Relaxed structures: P63mc CdSe(10-10) on P63mc CdS(10-10)

1 cell of CdSe(10-10) on 1 of CdS(10-10), with [1-210] along [1-210]; the film is strained by −4.1% and −4.1% in the plane and +4.6% along its normal. The learned potential PET-MAD placed the film on the substrate, for up to three pairs of terminations. DFT then relaxed up to 6 Å on each side of the interface, with the rest of the substrate held and the rest of the film rigid, and the same atoms of each slab alone.

The strained slab of P63mc CdSe(10-10) alone (12 Cd and 12 Se atoms), relaxed in r2SCAN+rVV10:
24
Lattice="4.1492 0 0 0 6.7608 0 0 0 34.56" pbc="T T F"
Se 2.068 4.01 6.503
Cd 2.068 6.319 7.472
Cd 4.144 3.476 8.001
Se 4.142 0.827 8.311
Se 4.146 4.156 10.608
Cd 4.148 6.758 10.811
Se 2.071 0.849 12.13
Cd 2.072 3.465 12.068
Cd 2.072 0.086 14.65
Se 2.072 4.232 14.589
Cd 4.146 3.465 15.99
Se 4.146 0.849 16.051
Se 4.147 4.232 18.51
Cd 4.146 0.086 18.571
Cd 2.072 3.465 19.911
Se 2.071 0.849 19.972
Se 2.072 4.232 22.431
Cd 2.072 0.086 22.492
Cd 4.148 3.381 23.75
Se 4.146 0.777 23.952
Se 0 4.204 26.255
Cd 0.001 0.095 26.555
Cd 2.075 2.932 27.089
Se 2.076 0.622 28.057
